Relaxed point defects in GeSi3O8 (P3221)

Each is one defect in a periodic cell, named by the atoms that it adds and removes. Nearby atoms may have rearranged, and its site needn't be the most stable one. Unless it was free, the lattice is the bulk crystal's, which may come from another functional.

One interstitial O atom (Ge6O49Si18, charge -2), loosely relaxed in r2SCAN:
73
Lattice="4.9392 -8.5549 0 -4.9392 -8.5549 0 0 0 -10.9303" pbc="T T T"
Si 1.059 -14.919 -10.852
Ge 3.784 -10.435 -10.867
Si -1.143 -10.542 -10.83
O -2.373 -6.149 -10.292
O 0.492 -1.721 -10.316
O 0.346 -10.384 -10.237
O 2.598 -5.995 -10.239
O 0.112 -6.855 -9.978
O 0.135 -15.53 -9.722
O -2.108 -11.084 -9.643
O 2.783 -11.119 -9.622
Si -1.281 -6.631 -9.214
Si 1.327 -2.347 -9.072
Si 1.318 -10.814 -9.001
Ge 3.467 -6.741 -8.852
O 3.21 -8.482 -8.621
O 0.702 -3.741 -8.559
O -1.66 -8.054 -8.537
O 0.886 -12.226 -8.375
O -1.181 -5.496 -8.077
O -0.892 -13.969 -7.845
O -3.644 -9.905 -7.797
O 1.211 -9.73 -7.83
O 2.03 -6.789 -7.507
Si -0.234 -4.386 -7.385
Si -0.049 -12.82 -7.206
Ge -2.645 -8.606 -7.199
Si 2.127 -8.474 -7.241
O -1.203 -3.255 -6.75
O -1.004 -11.648 -6.606
O -3.63 -7.294 -6.615
O 3.307 -9.039 -6.162
O 0.638 -5.059 -6.236
O 0.882 -13.349 -5.973
O 1.03 -8.067 -5.963
O -1.683 -9.201 -5.869
Si 1.329 -6.472 -5.713
Ge 3.769 -10.56 -5.516
Si -1.103 -10.623 -5.367
Si -3.537 -6.213 -5.407
O 2.835 -6.034 -5.132
O -2.027 -6.08 -4.872
O 0.467 -1.817 -4.907
O 0.33 -10.471 -4.67
O 0.49 -15.264 -4.164
O -2.102 -11.208 -4.225
O 0.491 -6.473 -4.194
O 2.811 -11.137 -4.142
Si -3.583 -10.896 -3.666
Si -1.002 -6.467 -3.665
Ge 3.737 -6.493 -3.732
Si 1.349 -10.884 -3.504
O 3.222 -8.023 -3.061
O -1.48 -7.896 -3.023
O 0.74 -3.667 -3.004
O 0.831 -12.24 -2.788
O -1.266 -13.839 -2.451
O -3.558 -9.774 -2.504
O -1.179 -5.368 -2.472
O 1.375 -9.721 -2.373
Ge -2.594 -8.494 -1.816
Si 2.271 -8.486 -1.842
Si -0.234 -4.223 -1.844
Si -0.252 -12.811 -1.725
O 1.342 -7.285 -1.301
O -1.171 -3.045 -1.263
O -3.763 -7.344 -1.23
O -1.14 -11.593 -1.132
O 0.673 -4.834 -0.651
O 3.205 -8.939 -0.601
O 0.533 -13.499 -0.501
O -1.651 -9.113 -0.466
Si 1.21 -6.243 -0.057

One interstitial O atom (Ge6O49Si18), loosely relaxed in r2SCAN:
73
Lattice="4.9392 -8.5549 0 -4.9392 -8.5549 0 0 0 -10.9303" pbc="T T T"
Si -1.129 -10.592 -10.897
Ge -1.226 -2.145 -10.822
O 2.787 -5.936 -10.465
O -2.103 -5.996 -10.422
O 0.36 -10.502 -10.287
O 0.393 -1.715 -10.334
O 0.346 -6.711 -9.835
O 0.455 -15.33 -9.725
O -2.137 -11.044 -9.709
O 2.776 -11.425 -9.532
Si -1.143 -6.536 -9.234
Ge -1.17 -15.078 -9.136
Si 1.312 -2.298 -9.127
Si 1.294 -10.963 -9.049
O -1.641 -7.971 -8.673
O 0.684 -3.688 -8.603
O 3.203 -8.058 -8.544
O 0.674 -12.291 -8.399
O 1.323 -9.762 -7.958
O -1.148 -5.469 -8.022
O -3.641 -9.828 -7.875
O -1.246 -13.937 -7.809
Si 2.222 -8.558 -7.361
Si -0.254 -4.271 -7.413
Ge -2.616 -8.526 -7.328
Si -0.255 -12.815 -7.199
O 1.308 -7.343 -6.802
O -1.229 -3.156 -6.772
O -3.652 -7.252 -6.735
O -1.127 -11.602 -6.597
O 0.703 -4.835 -6.246
O 3.132 -9.057 -6.127
O 0.716 -13.377 -6.029
O -1.588 -9.072 -6.019
Si 1.302 -6.2 -5.648
Ge 3.729 -10.545 -5.46
Si -3.565 -6.198 -5.506
Si -1.137 -10.503 -5.413
O 2.801 -5.827 -5.143
O -2.049 -6.021 -4.986
O 0.403 -1.688 -4.865
O 0.335 -10.317 -4.775
O 0.399 -6.703 -4.402
O -2.131 -11.033 -4.253
O 0.519 -15.28 -4.234
O 2.745 -11.148 -4.139
Ge -1.159 -15.006 -3.836
Si -1.085 -6.547 -3.788
O 3.044 -8.067 -3.653
Si 1.317 -2.287 -3.667
Si 1.259 -10.862 -3.566
O -1.573 -7.976 -3.201
O 0.718 -3.688 -3.133
O 0.655 -12.246 -2.991
O -1.103 -5.469 -2.58
O -1.243 -13.988 -2.415
O -3.587 -9.84 -2.402
O 1.266 -9.78 -2.356
O 3.6 -8.464 -2.331
Ge -2.547 -8.552 -1.86
Si -0.208 -4.285 -1.948
Si -0.261 -12.846 -1.8
Si 2.162 -8.716 -1.553
O 1.332 -7.369 -1.263
O -1.193 -3.158 -1.321
O -1.184 -11.691 -1.153
O -3.594 -7.304 -1.248
O 0.735 -4.861 -0.766
O 0.703 -13.425 -0.636
O -1.511 -9.137 -0.568
O 2.777 -9.243 -0.162
Si 1.302 -6.218 -0.111
Si 1.336 -14.785 -0.044

One interstitial O atom (Ge6O49Si18, charge +2), relaxed in r2SCAN:
73
Lattice="4.9392 -8.5549 0 -4.9392 -8.5549 0 0 0 -10.9303" pbc="T T T"
Si -1.026 -10.53 -10.856
Si -3.553 -6.277 -10.908
O 2.854 -5.974 -10.478
O -2.026 -6.192 -10.395
O 0.511 -1.721 -10.395
O 0.442 -10.286 -10.258
O 0.453 -6.834 -9.792
O 0.517 -15.377 -9.651
O -2.037 -10.928 -9.653
O 2.848 -11.137 -9.573
Si -1.016 -6.594 -9.193
Ge -1.133 -15.075 -9.118
Si -3.562 -10.827 -9.137
Si 1.358 -10.818 -9.028
O 0.783 -3.651 -8.571
O 3.259 -8.051 -8.493
O -1.471 -8.014 -8.486
O 0.708 -12.177 -8.438
O -1.046 -5.463 -8.05
O -3.645 -9.784 -7.856
O -1.23 -13.858 -7.849
O 1.366 -9.726 -7.831
Ge -2.739 -8.404 -7.385
Si -0.183 -4.255 -7.415
Si -0.261 -12.706 -7.274
Si 2.294 -8.525 -7.283
O 1.371 -7.307 -6.752
O -1.223 -3.16 -6.835
O -1.159 -11.466 -6.656
O -3.681 -7.131 -6.721
O 0.739 -4.807 -6.2
O 0.614 -13.256 -6.016
O 3.197 -9.018 -6.023
O -1.785 -9.059 -5.677
Si 1.315 -6.185 -5.597
Si 1.244 -14.626 -5.471
Ge 3.729 -10.592 -5.496
Si -1.151 -10.696 -5.26
O -2.168 -5.854 -4.95
O 2.747 -5.889 -4.92
O 0.431 -1.871 -4.897
O 0.287 -10.373 -4.674
O -2.615 -8.543 -4.562
O 0.279 -6.732 -4.448
O 0.426 -15.266 -4.238
O 2.751 -11.217 -4.184
O -2.16 -11.234 -4.149
Si -1.153 -6.405 -3.852
Ge 3.731 -6.531 -3.622
Si 1.242 -2.485 -3.648
Si 1.313 -10.923 -3.518
O -1.793 -8.046 -3.446
O 3.191 -8.104 -3.101
O 0.629 -3.857 -3.09
O 0.732 -12.301 -2.921
O -3.712 -9.961 -2.412
O 1.362 -9.804 -2.358
O -1.15 -5.646 -2.45
O -1.2 -13.974 -2.273
Si 2.288 -8.585 -1.836
Si -0.254 -4.402 -1.835
Si -0.175 -12.862 -1.7
Ge -2.755 -8.712 -1.726
O 1.369 -7.371 -1.297
O -3.645 -7.321 -1.26
O -1.224 -3.247 -1.269
O -1.055 -11.667 -1.063
O 0.71 -4.926 -0.664
O -1.479 -9.111 -0.64
O 3.249 -9.054 -0.621
O 0.806 -13.448 -0.547
Si 1.364 -6.29 -0.091
Ge -1.14 -2.03 0

One interstitial O atom (Ge6O49Si18, charge -1, atomic moments summing to 0.9 μB), loosely relaxed in r2SCAN:
73
Lattice="4.9392 -8.5549 0 -4.9392 -8.5549 0 0 0 -10.9303" pbc="T T T"
Ge 3.768 -10.561 -10.878
O 2.626 -5.97 -10.371
O -2.161 -6.094 -10.322
O -2.211 -11.496 -10.199
O 0.404 -1.754 -10.162
O 0.215 -10.354 -10.096
O 0.331 -15.26 -9.776
O 0.216 -6.944 -9.759
O 2.681 -11.196 -9.665
Si 1.438 -2.636 -9.266
Si -1.266 -6.719 -9.108
Ge 3.689 -6.491 -9.091
Si 1.25 -10.884 -8.981
O 0.703 -3.974 -8.727
O -1.859 -8.099 -8.557
O 3.088 -8.025 -8.524
O 0.709 -12.266 -8.355
O -2.897 -10.435 -7.988
O -1.159 -5.601 -7.933
O -1.218 -13.917 -7.751
O 1.354 -9.782 -7.802
Si -0.221 -4.386 -7.443
Si 2.199 -8.517 -7.262
Ge -2.892 -8.781 -7.238
Si -0.202 -12.809 -7.133
O 0.274 -0.886 -7.121
O -1.126 -3.163 -6.912
O -3.576 -7.185 -6.783
O 1.243 -7.331 -6.727
O -1.058 -11.641 -6.46
O 0.723 -4.854 -6.205
O 0.757 -13.387 -5.969
O 3.105 -8.908 -5.982
O -1.792 -9.157 -5.876
Ge -0.902 -1.851 -5.735
Si 1.283 -6.216 -5.55
Si -3.562 -6.244 -5.496
Si -1.125 -10.515 -5.305
O 2.781 -5.946 -4.996
O -2.079 -6.051 -4.895
O 0.375 -10.247 -4.758
O 0.562 -1.859 -4.78
O 2.928 -11.028 -4.423
O 0.475 -15.417 -4.287
O 0.373 -6.71 -4.306
O -2.002 -11.115 -4.067
Ge -1.118 -15.03 -3.689
Si 1.506 -10.812 -3.731
Si -1.118 -6.555 -3.706
Si -3.524 -10.953 -3.545
O 1.024 -12.243 -3.103
O -1.579 -7.981 -3.088
O 3.258 -7.932 -2.941
O 0.864 -3.798 -2.944
O -1.048 -13.778 -2.473
O 1.528 -9.774 -2.468
O -1.145 -5.447 -2.529
O -3.611 -9.881 -2.324
Si 0.031 -12.706 -1.921
Si -0.211 -4.323 -1.851
Ge -2.614 -8.552 -1.795
Si 2.3 -8.538 -1.797
O -0.765 -11.416 -1.384
O -3.675 -7.277 -1.25
O -1.136 -3.114 -1.308
O 1.273 -7.429 -1.214
O 0.849 -13.341 -0.665
O 0.56 -4.977 -0.598
O -1.647 -9.121 -0.451
O 3.205 -9.017 -0.533
Si 1.306 -14.757 -0.031
Si -1.111 -10.596 -0.046
Si 1.158 -6.35 0.001

One interstitial O atom (Ge6O49Si18, charge +1, atomic moments summing to 0.9 μB), loosely relaxed in r2SCAN:
73
Lattice="4.9392 -8.5549 0 -4.9392 -8.5549 0 0 0 -10.9303" pbc="T T T"
Si -1.122 -10.565 -10.875
Ge -1.186 -2.188 -10.806
O 2.812 -5.988 -10.476
O -2.085 -6.042 -10.438
O 0.38 -10.421 -10.281
O 0.43 -1.743 -10.342
O 0.365 -6.714 -9.8
O 0.471 -15.358 -9.716
O -2.106 -11.047 -9.681
O 2.766 -11.406 -9.53
Si -1.14 -6.565 -9.231
Ge -1.152 -15.108 -9.125
Si 1.334 -2.315 -9.115
Si 1.29 -10.934 -9.035
O -1.607 -8.012 -8.676
O 0.68 -3.704 -8.609
O 3.218 -8.081 -8.514
O 0.641 -12.264 -8.417
O -1.171 -5.484 -8.029
O -3.649 -9.841 -7.867
O 1.344 -9.768 -7.907
O -1.24 -13.956 -7.808
Si -0.28 -4.281 -7.435
Ge -2.6 -8.55 -7.339
Si 2.234 -8.554 -7.322
Si -0.269 -12.81 -7.213
O 1.323 -7.332 -6.778
O -3.61 -7.234 -6.786
O -1.268 -3.156 -6.816
O -1.161 -11.624 -6.588
O 0.653 -4.824 -6.237
O 0.708 -13.373 -6.034
O -1.599 -9.084 -6.005
O 3.126 -9.037 -6.046
Si -3.524 -6.191 -5.561
Si 1.273 -6.177 -5.646
Ge 3.736 -10.58 -5.487
Si -1.149 -10.519 -5.41
O 2.779 -5.752 -5.158
O -2.032 -6.01 -4.991
O 0.409 -1.727 -4.891
O 0.339 -10.36 -4.795
O 0.414 -6.699 -4.379
O 0.529 -15.317 -4.301
O -2.121 -11.034 -4.22
O 2.767 -11.136 -4.129
Ge -1.072 -14.802 -3.917
Si -1.085 -6.551 -3.781
Si 1.313 -2.296 -3.669
Si 1.26 -10.912 -3.598
O 2.966 -7.887 -3.632
O -1.587 -7.979 -3.206
O 0.728 -3.696 -3.122
O 0.675 -12.288 -2.991
O -1.103 -5.481 -2.57
O -1.218 -13.973 -2.401
O -3.657 -9.803 -2.435
O 1.242 -9.819 -2.381
O 3.452 -8.315 -2.422
Ge -2.577 -8.551 -1.872
Si -0.197 -4.305 -1.943
Si -0.23 -12.83 -1.76
Si 2.038 -8.786 -1.488
O -3.628 -7.297 -1.268
O -1.185 -3.178 -1.316
O 1.29 -7.409 -1.222
O -1.147 -11.669 -1.132
O 0.756 -4.882 -0.767
O 0.718 -13.423 -0.599
O -1.546 -9.134 -0.576
O 2.885 -9.251 -0.234
Si 1.307 -6.225 -0.078
Si -3.597 -6.248 -0.036
